Relaxed structures: amorphous Ta60Nb30Y10 oxide

A learned potential made each cell by melting and quenching, and DFT then relaxed it at 0 K.

A cell of the glass, with its volume free (Nb9O72Ta18Y3), relaxed in r2SCAN+rVV10:
102
Lattice="11.4228 0 0 0 11.4228 0 0 0 11.4228" pbc="T T T"
O 3.308 4.932 0.134
O 10.503 8.775 0.088
Nb 0.591 5.692 0.352
Y 3.973 0.328 0.506
O 9.014 3.887 0.539
Ta 7.701 11.398 0.457
O 8.38 7.33 0.594
Ta 3.264 8.134 0.647
O 6.323 4.305 0.943
O 4.837 7.033 0.868
O 1.804 11.181 0.916
Ta 2.051 3.264 1.148
O 1.664 7.181 1.078
O 7.609 1.703 1.181
O 4.035 9.702 1.28
O 10.775 11.395 1.304
Ta 4.827 5.252 1.431
O 10.731 6.386 1.72
O 8.066 10.253 1.899
Nb 7.834 3.391 1.983
O 1.305 4.908 2.02
O 1.4 1.941 2.198
O 4.445 1.374 2.35
Nb 8.998 6.967 2.285
O 3.661 3.856 2.364
Ta 0.802 11.297 2.633
O 0.596 9.436 2.732
O 8.116 5.386 2.81
O 3.179 7.994 2.847
O 5.439 5.741 3.17
O 5.7 10.288 3.196
Y 0.932 7.274 3.255
O 6.33 2.931 3.419
O 8.885 2.919 3.417
O 7.598 7.806 3.395
Nb 3.951 9.595 3.473
O 2.685 10.875 3.484
Ta 4.437 2.636 3.671
Ta 7.514 10.405 3.768
O 10.159 7.437 3.929
O 9.323 9.949 4.28
O 0.501 0.612 4.355
O 7.608 0.714 4.371
Ta 6.925 6.182 4.434
O 3.273 1.681 4.795
O 2.272 6.481 4.928
Ta 7.764 2.589 5.068
O 4.076 4.182 5.082
O 7.338 4.504 5.131
O 4.361 9.304 5.301
Ta 9.258 8.457 5.423
O 7.099 9.31 5.366
O 5.373 6.898 5.501
Ta 1.7 1.155 5.789
Ta 3.737 5.842 5.768
O 8.172 6.886 5.763
O 11.079 8.649 6.095
O 6.225 2.183 6.21
O 0.792 2.622 6.289
O 8.992 2.544 6.409
Ta 5.67 8.888 6.702
O 0.642 11.284 6.857
O 8.999 9.35 7.202
O 2.931 1.127 7.367
O 5.971 4.521 7.431
O 3.419 6.032 7.635
Nb 11.1 9.779 7.639
O 6.51 10.291 7.666
Y 10.707 1.935 7.751
O 6.258 7.446 7.841
O 4.184 9.216 7.858
O 9.827 11.365 7.952
Ta 6.417 2.587 8.08
O 1.484 9.052 8.087
O 7.535 1.124 8.515
Ta 8.148 10.667 8.577
Ta 6.49 5.779 8.676
O 10.545 8.277 8.896
O 4.937 2.143 8.975
O 2.853 3.796 9.014
Nb 2.782 1.764 9.116
O 10.132 3.504 9.141
O 1.012 1.805 9.175
Nb 2.882 9.427 9.183
O 7.395 3.892 9.367
O 8.277 6.222 9.409
Nb 3.161 5.495 9.523
O 8.045 9.053 9.724
O 0.121 10.725 9.659
O 3.227 11.243 9.753
O 5.155 5.647 9.905
O 1.5 6.147 10.054
O 3.688 7.868 10.124
Ta 9.091 4.502 10.174
Ta 9.384 7.829 10.264
O 8.802 11.325 10.404
O 10.341 5.962 10.633
O 1.884 9.167 10.958
O 3 2.194 11.224
O 6.033 11.168 11.248
O 0.683 3.841 11.32
Nb 0.262 10.29 11.381

A cell of the glass, with its volume free (Nb9O72Ta18Y3), relaxed in r2SCAN+rVV10:
102
Lattice="11.4459 0 0 0 11.4459 0 0 0 11.4459" pbc="T T T"
O 9.051 0.213 0.239
O 0.471 0.253 0.345
Y 4.611 6.613 0.275
O 6.445 5.14 0.418
O 3.751 4.558 0.466
O 9.119 4.807 0.498
O 6.622 7.858 0.617
Ta 2.287 3.57 0.886
O 0.737 4.609 0.977
O 10.736 9.28 1.058
O 10.522 2.595 1.279
Nb 7.889 6.24 1.268
Ta 10.35 0.78 1.459
Ta 1.276 10.276 1.608
Ta 10.476 4.468 1.867
O 3.07 10.665 2.019
O 2.457 2.112 2.103
O 3.562 7.058 2.079
O 11.038 6.362 2.22
O 8.773 7.911 2.228
O 7.334 10.292 2.179
O 1.116 8.704 2.633
Ta 10.721 8.064 2.721
O 0.051 11.257 2.737
O 8.693 5.261 2.792
O 6.636 6.573 2.769
O 9.054 0.938 2.936
O 2.545 4.417 3.027
Ta 7.064 8.612 3.151
O 5.234 9.104 3.211
O 5.622 0.459 3.385
O 10.791 3.923 3.593
Ta 3.077 6.162 3.609
Ta 4.208 10.725 3.566
Nb 7.579 0.078 3.667
Ta 2.558 2.562 4.042
O 2.917 0.643 4.364
O 6.451 4.105 4.389
Ta 7.52 5.591 4.52
O 10.61 8.093 4.54
O 7.9 9.87 4.481
O 4.483 5.862 4.702
O 1.854 7.088 4.674
O 7.303 7.566 4.868
O 1.137 3.128 5.018
O 4.002 3.169 4.978
O 3.954 9.994 5.283
O 7.288 0.91 5.418
O 9.072 4.905 5.364
Ta 10.784 4.053 5.528
O 9.961 2.255 5.783
O 1.3 9.473 5.767
O 0.073 5.753 5.951
Ta 0.506 7.633 6.026
Nb 5.235 4.303 6.057
O 1.105 0.769 6.217
Nb 2.473 10.791 6.285
O 6.64 5.648 6.368
Nb 6.218 0.478 6.914
O 6.286 10.158 6.854
O 10.041 11.071 6.854
O 4.321 0.703 6.979
Nb 10.988 1.264 7.007
Y 6.399 7.866 7.011
O 5.717 2.805 7.059
O 10.505 8.374 7.158
O 11.428 3.386 7.338
O 4.058 5.047 7.332
O 4.304 7.723 7.311
O 1.566 7.429 7.589
O 2.619 2.549 8.114
O 2.48 10.541 8.059
O 9.676 6.034 8.161
Ta 3.158 6.582 8.202
Ta 9.735 9.711 8.174
O 8.016 8.837 8.283
Nb 4.3 2.019 8.578
O 6.447 0.98 8.771
O 0.211 1.398 8.823
O 1.86 5.042 8.832
O 8.918 0.08 9.003
Ta 1.018 3.451 8.995
O 0.006 9.936 9.182
O 6.245 7.338 9.351
O 8.03 4.405 9.48
O 5.165 3.478 9.621
Nb 9.76 5.542 9.798
Y 1.696 0.114 9.857
O 3.837 0.863 9.88
O 10.896 4.052 9.936
O 3.489 6.982 9.963
O 9.399 9.12 10.188
Nb 7.692 0.345 10.293
Ta 7.432 8.355 10.268
O 11.175 6.946 10.441
Ta 6.729 3.763 10.56
O 6.79 10.191 10.554
O 1.811 2.685 10.704
Ta 11.245 8.76 10.712
O 8.549 6.858 10.898
O 7.219 2.08 11.166
O 1.579 9.475 11.25

A cell of the glass, with its volume free (Nb9O72Ta18Y3), relaxed in r2SCAN+rVV10:
102
Lattice="11.2736 0 0 0 11.2736 0 0 0 11.2736" pbc="T T T"
O 3.165 1.34 0.095
O 10.977 7.465 0.066
O 9.22 9.589 0.077
Ta 11.149 9.318 0.249
O 0.674 2.13 0.347
O 2.891 3.697 0.418
O 7.032 0.354 0.544
O 5.719 2.737 0.565
Nb 3.576 7.234 0.635
Nb 3.307 10.638 0.594
Nb 7.688 2.516 0.716
O 8.42 4.316 0.707
O 6.503 9.114 0.653
O 0.572 5.087 0.811
O 5.258 6.499 0.825
O 9.137 1.559 1.428
O 3.787 8.934 1.381
O 10.92 10.984 1.445
Y 9.717 6.011 1.459
Ta 4.209 2.468 1.584
O 4.687 0.352 1.763
Ta 0.986 1.254 1.98
Ta 1.98 4.488 2.029
O 2.508 6.423 1.993
Ta 6.293 10.511 2.149
O 0.426 8.762 2.171
O 2.171 11.12 2.161
O 4.06 4.337 2.364
O 7.338 2.997 2.545
O 8.21 10.255 2.472
O 2.359 2.479 2.566
Ta 9.534 0.228 2.803
O 8.103 6.903 2.823
O 0.3 3.976 3.051
O 5.886 9.016 3.236
O 11.196 6.343 3.385
O 11.14 1.392 3.474
O 5.013 2.518 3.478
O 6.349 0.366 3.719
O 5.434 6.072 3.697
Nb 0.85 7.94 3.728
Ta 6.761 7.376 3.973
O 8.582 1.309 4.119
O 2.411 4.751 4.084
Ta 6.911 2.335 4.247
Ta 4.524 4.424 4.348
O 2.612 8.326 4.357
O 10.068 10.642 4.492
Ta 0.577 4.809 4.747
O 10.894 8.445 5.047
O 7.815 8.914 4.983
O 8.712 3.516 5.064
O 6.296 4.014 5.078
O 7.47 6.417 5.548
O 5.197 8.215 5.496
Y 10.253 1.68 5.637
Y 5.843 10.411 5.559
O 1.375 6.529 5.701
O 3.94 3.181 5.839
O 0.388 3.33 5.794
O 4.078 5.695 5.83
Ta 3.551 7.44 5.84
O 10.251 5.709 5.904
Nb 9.234 9.639 5.873
O 6.353 1.485 6.063
Nb 8.478 5.005 6.141
O 4.005 0.337 6.223
O 8.021 10.932 6.61
Ta 0.009 7.416 6.89
O 10.828 11.181 6.958
Ta 4.393 1.897 7.082
O 9.563 8.259 7.169
O 0.984 8.927 7.278
O 8.903 2.247 7.375
O 3.482 7.982 7.621
Ta 7.5 1.204 7.794
O 5.554 10.061 7.769
O 8.364 4.905 8.003
Ta 0.743 10.643 8.316
O 5.874 1.99 8.386
O 2.674 10.452 8.442
O 0.329 6.528 8.483
O 3.206 2.228 8.595
Ta 4.201 9.401 8.778
O 0.923 1.079 9.213
O 8.018 0.114 9.274
O 7.091 8.673 9.526
O 1.323 4.093 9.572
O 11.022 9.772 9.604
O 6.449 5.677 9.665
O 7.898 2.953 10.044
Ta 8.204 4.847 9.978
Ta 2.006 2.388 10.095
O 4.547 7.932 10.124
O 10.051 5.227 10.154
Nb 0.667 5.733 10.205
O 4.497 10.483 10.403
O 2.269 6.693 10.593
Nb 7.639 10.143 10.633
Nb 6.435 7.266 10.684
O 1.735 9.837 11.146
O 8.157 6.661 11.191

A cell of the glass, with its volume free (Nb9O72Ta18Y3), relaxed in r2SCAN+rVV10:
102
Lattice="11.2031 0 0 0 11.2031 0 0 0 11.2031" pbc="T T T"
O 1.238 11.116 0.012
O 5.432 2.422 0.131
O 2.586 5.331 0.266
O 6.748 10.196 0.311
Nb 5.498 0.362 0.429
Ta 2.832 10.15 0.436
O 5.066 6.369 0.653
Y 3.186 3.207 0.757
O 10.302 7.559 0.898
Nb 3.182 6.806 1.023
O 8.049 2.514 1.25
O 0.948 2.639 1.336
Nb 9.213 4.1 1.582
O 4.434 10.071 1.554
Nb 1 0.83 1.692
O 3.084 1.118 1.665
O 11.137 4.942 1.755
O 1.558 7.216 2.035
O 7.258 4.721 2.063
O 10.517 11.148 2.068
Ta 6.43 2.788 2.167
O 5.588 1.023 2.279
O 4.763 3.794 2.327
O 2.078 10.307 2.348
Ta 11.042 6.778 2.57
O 9.107 6.003 2.659
O 8.255 9.496 2.706
O 3.831 6.586 2.909
O 2.431 4.093 2.992
O 9.901 3.178 3.056
Nb 0.591 3.641 3.336
O 6.375 7.504 3.31
Ta 3.84 10.96 3.339
Nb 9.847 10.099 3.469
O 1.011 1.613 3.571
O 10.734 8.457 3.601
Ta 7.442 5.974 3.698
O 7.158 2.674 3.843
Ta 4.008 4.998 3.767
O 5.654 10.353 3.837
O 0.3 5.585 4.078
Ta 6.976 9.136 4.176
O 5.842 4.956 4.41
O 3.409 9.472 4.469
O 10.426 0.317 4.721
O 3.366 1.029 4.682
O 8.287 7.364 4.891
O 8.417 10.338 4.964
O 8.188 4.866 5.187
O 0.797 3.343 5.29
Ta 0.912 1.117 5.504
O 3.299 5.303 5.479
O 5.443 2.23 5.605
O 1.473 10.585 5.631
Ta 7.092 3.25 5.732
O 6.466 9.104 6.032
Y 1.123 5.603 6.096
O 8.249 1.907 6.156
O 1.567 7.78 6.184
Ta 2.923 9.295 6.338
Nb 9.224 0.212 6.492
Ta 4.137 1.467 6.716
O 6.443 6.379 6.666
Nb 8.577 6.436 6.692
O 10.487 6.825 6.762
O 10.744 1.2 6.925
O 10.188 9.716 6.894
O 4.035 10.751 6.908
O 4.168 7.923 7.02
O 2.058 1.541 7.109
O 3.613 3.254 7.307
O 6.38 3.781 7.466
Y 4.495 5.245 7.535
Ta 6.037 8.066 7.512
Ta 0.229 8.519 7.51
O 8.846 4.85 7.64
O 1.774 9.523 7.946
O 2.102 5.051 8.041
O 8.106 7.709 7.975
O 8.201 11.11 8.035
O 5.267 1.59 8.273
Ta 1.857 3.182 8.323
O 11.137 3.405 8.54
O 8.239 2.549 8.924
O 6.172 9.39 8.924
O 5.439 6.796 9.021
O 11.036 8.006 9.247
Ta 6.347 2.797 9.338
Ta 9.467 3.957 9.29
O 5.071 4.341 9.652
Ta 7.53 10.378 9.69
O 2.471 2.712 9.936
O 9.789 5.808 9.872
O 6.824 0.946 10.173
O 9.058 9.473 10.208
O 7.465 4.42 10.257
Nb 9.534 7.564 10.433
Ta 6.208 5.897 10.462
O 4.028 11.106 10.495
O 7.651 7.099 10.762
O 9.912 3.569 11.13
O 2.859 8.345 11.101

A cell of the glass, with its volume free (Nb9O72Ta18Y3), relaxed in r2SCAN+rVV10:
102
Lattice="11.3162 0 0 0 11.3162 0 0 0 11.3162" pbc="T T T"
Y 8.651 1.721 0.065
Nb 5.309 1.985 0.054
O 2.312 7.511 0.1
O 0.264 4.022 0.23
O 5.175 4.187 0.156
O 6.368 7.193 0.169
Ta 4.209 7.782 0.203
Ta 1.264 5.672 0.411
O 11.042 9.594 0.475
O 7.589 4.871 0.659
O 9.505 6.476 1.109
O 6.756 1.588 1.568
O 4.118 2.184 1.6
Nb 6.007 5.169 1.664
O 4.337 8.908 1.69
O 4.394 6.387 1.8
O 9.224 0.231 1.89
O 8.533 8.898 2.036
Ta 10.227 9.876 2.044
O 9.098 2.889 2.176
O 1.545 5.814 2.274
O 7.047 6.48 2.718
Ta 8.815 7.126 2.77
O 5.576 3.915 2.931
Nb 7.803 1.012 3.016
O 10.641 8.219 3.103
O 2.069 8.454 3.121
Ta 3.766 7.766 3.198
O 0.387 10.453 3.286
Ta 4.105 2.545 3.406
O 2.512 1.3 3.473
O 6.833 10.922 3.523
O 0.354 4.042 3.605
Ta 9.918 3.427 3.782
O 10.858 1.655 3.867
O 9.521 5.566 3.938
O 2.993 3.827 4.109
Ta 1.694 5.276 4.235
O 3.32 6.333 4.339
Nb 1.052 0.809 4.461
O 8.224 2.124 4.493
O 4.828 8.729 4.487
Ta 0.64 8.821 4.537
O 5.155 1.618 4.64
O 8.477 7.759 4.645
O 0.503 6.744 4.763
O 9.179 10.614 4.821
Y 7.249 9.524 5.128
Ta 9.842 6.662 5.636
O 2.229 8.67 5.609
O 3.152 0.019 5.723
O 9.79 3.652 5.712
O 0.497 10.6 5.705
O 1.156 2.027 5.925
O 10.542 8.495 5.894
Ta 3.817 9.63 5.931
O 7.064 4.049 6.091
O 1.548 4.8 6.222
O 5.584 10.553 6.174
Nb 9.964 10.613 6.52
Ta 4.995 1.086 6.57
Ta 8.381 2.624 6.589
O 3.773 2.663 6.769
O 8.433 6.312 6.77
O 9.603 1.07 6.95
O 6.745 1.544 6.977
O 8.304 9.82 7.139
Nb 2.024 3.11 7.174
O 10.867 6.199 7.236
O 5.869 6.626 7.43
Ta 7.156 5.112 7.635
O 4.06 8.846 7.611
O 4.214 0.469 8.202
O 8.445 3.607 8.151
Nb 1.059 5.874 8.213
O 2.886 4.768 8.348
O 1.765 7.524 8.3
O 10.446 9.818 8.47
O 1.839 1.786 8.615
O 0.586 3.871 8.628
O 5.696 4.267 8.593
Ta 5.256 7.906 8.675
O 6.858 8.778 8.919
Nb 8.623 9.597 9.19
O 7.894 5.831 9.372
Ta 3.031 0.552 9.748
Ta 4.224 4.468 9.7
O 2.091 10.313 9.668
O 4.004 2.57 9.938
O 4.521 6.472 9.861
Y 0.661 8.725 9.895
O 0.357 6.344 10.083
O 10.429 1.796 10.172
Nb 0.659 2.676 10.218
O 4.562 9.003 10.207
O 8.401 11.019 10.245
O 9.097 8.138 10.303
O 6.832 2.145 10.377
O 4.525 0.326 10.966
O 2.692 4.814 11.033
Ta 8.067 6.566 11.023
O 1.823 1.468 11.063

A cell of the glass, with its volume free (Nb9O72Ta18Y3), relaxed in r2SCAN+rVV10:
102
Lattice="11.3613 0 0 0 11.3613 0 0 0 11.3613" pbc="T T T"
Nb 7.748 1.048 0.145
O 8.826 5.432 0.337
O 3.265 2.719 0.463
Ta 0.721 8.308 0.516
O 8.35 2.746 0.613
Ta 5.066 6.499 0.584
Ta 9.922 3.925 0.821
O 8.961 11.102 0.935
O 6.382 0.68 1.248
O 4.547 4.85 1.257
O 4.156 7.907 1.273
O 2.069 9.619 1.349
O 0.266 4.854 1.485
O 8.487 8.073 1.607
Ta 2.972 11.287 1.694
O 10.654 2.344 1.843
O 10.853 9.181 1.886
O 1.59 7.282 1.984
O 1.379 0.754 2.194
Ta 3.854 3.249 2.215
O 6.309 6.626 2.27
Ta 9.347 10.047 2.428
O 4.085 1.329 2.612
O 7.167 9.873 2.592
O 9.419 4.567 2.755
Ta 2.94 8.343 2.85
O 4.06 10.098 2.832
O 2.336 3.558 3.131
Nb 0.031 1.49 3.312
Nb 11.272 5.11 3.252
Nb 7.117 8.067 3.251
Y 5.903 0.149 3.356
Y 7.326 4.783 3.379
O 10.233 0.024 3.495
O 5.331 3.626 3.456
O 10.704 6.889 3.497
O 7.709 1.497 3.555
O 3.878 7.296 4.099
O 8.846 9.046 4.085
O 11.135 3.333 4.201
O 8.106 6.69 4.163
O 1.891 9.108 4.251
O 1.233 5.285 4.674
O 1.341 1.597 4.781
O 6.144 8.561 4.83
Nb 9.805 7.583 4.997
O 7.475 3.608 5.239
O 5.662 5.618 5.185
Ta 1.557 3.465 5.262
Ta 7.719 1.695 5.372
O 7.187 11.011 5.378
O 5.675 1.786 5.495
Nb 5.304 3.667 5.576
O 3.454 3.584 5.67
O 11.138 8.701 5.751
Ta 4.885 7.254 5.867
O 9.479 1.263 5.996
Ta 1.636 8.9 6.149
O 10.01 6.107 6.165
O 3.677 8.798 6.253
O 8.63 8.134 6.6
Ta 7.242 9.61 6.671
O 0.968 3.573 7.01
O 1.968 10.431 7.101
O 6.222 7.817 7.191
O 5.787 4.094 7.369
O 1.679 7.48 7.45
O 4.12 6.407 7.452
O 5.635 10.323 7.484
O 7.569 1.893 7.604
O 8.413 10.469 7.799
Ta 9.457 1.134 7.934
Ta 9.772 6.947 7.928
Nb 3.813 10.164 7.915
O 10.86 11.255 8.211
O 10.259 2.74 8.312
O 10.567 8.515 8.542
O 10.836 5.557 8.616
O 3.605 0.437 8.786
Y 6.135 6.135 8.761
Nb 6.316 2.812 8.852
Ta 0.408 3.894 8.876
O 8.321 6.668 9.03
Ta 2.721 6.802 8.963
O 3.668 8.774 9.033
O 1.978 5.101 9.107
O 4.431 2.946 9.292
O 1.545 2.372 9.521
Ta 10.074 10.099 9.578
O 6.981 4.218 9.707
O 9.031 0.497 9.857
O 6.536 1.363 10.049
Ta 3.191 1.817 10.11
O 4.313 6.307 10.133
O 1.779 7.58 10.443
O 8.666 9.028 10.368
O 10.882 3.733 10.604
O 0.11 9.896 10.769
O 6.649 6.96 10.964
O 3.407 0.22 11.298
Nb 8.627 7.311 11.269
O 10.57 7.318 11.326
